Monoclinic Fr2Cs3HBr4 from first principles

Fr2Cs3HBr4 was derived from Fr5HF4 (I4/m; itself a constructed crystal) by replacing F by Br, then replacing 60% of the Fr by Cs in an ordered pattern.

We optimised the atoms and lattice with plane-wave r2SCAN in our DFT code, keeping the symmetry. We then ran the hybrid HSE06 (VASP) and the hybrid DD-RSH-CAM+SOC (our DFT code) on the result. For comparison we relaxed it with PBEsol (our DFT code).

Computing times, on virtual CPUs of a shared AMD EPYC server
Method | k-points | One run
r2SCAN (our DFT code) | 4×4×4 | 2.4 min on 1 CPU
PBEsol (our DFT code) | 4×4×4 | 93 s on 1 CPU
r2SCAN+D4 (our DFT code) | 4×4×4 | 78 s on 1 CPU
HSE06 (VASP) | 2×2×2 | not given
DD-RSH-CAM+SOC (our DFT code) | 2×2×2 | 6.3 min on 4 CPUs
One run is the wall time to compute the 10-atom cell from scratch, at fixed geometry with those k-points, plus any analysis of its bands, orbitals and charges, which differs between methods. One run of DD-RSH-CAM+SOC (our DFT code) leaves out the run for its permittivity.

The formation energy's elemental references include the Br2 molecule. DD-RSH-CAM is a range-separated dielectric-dependent hybrid on PBE, with full exact exchange at short range and a share 1/ε∞ at long range. Its range is here the published mean, and isn't fitted. By the cell's electronic permittivity in r2SCAN, 1/ε∞ is 39.2%.

The crystal is monoclinic, Cm (No. 8), with a = 16.142 Å, b = 7.268 Å, c = 11.417 Å, β = 134.9°. Its sites are H 2a (0.5014, 0, 0.9986); Br 2a (0.6987, 0, 0.6057), 2a (0.3037, 0, 0.4017), 2a (0.0909, 0, 0.7853), 2a (0.9044, 0, 0.2097); Fr 2a (0.0015, 0, 0.0018), 2a (0.4060, 0, 0.1846); Cs 2a (0.5941, 0, 0.8118), 2a (0.2169, 0, 0.6231), 2a (0.7823, 0, 0.3778). Cs has 5 Br at 3.59 to 3.76 and 1 H at 3.36 to 3.42 Å.

At 0 K, r2SCAN finds a vibration that is very soft or unstable.

Property | r2SCAN | HSE06 | PBEsol | DD-RSH-CAM+SOC
Band gap (eV) | 3.23 | 3.75 | 2.79 | 5.54
Formation energy (eV/atom) | −1.700 | n/a | −1.512 | n/a
Volume per atom (Å³) | 47.47 | n/a | 45.05 | n/a
Harmonic-mean electron mass (m_e) | 0.606 | n/a | 0.596 | n/a
Mean electronic permittivity | 2.55 | n/a | 2.80 | n/a

In r2SCAN the gap is indirect; the valence edge is mainly H s.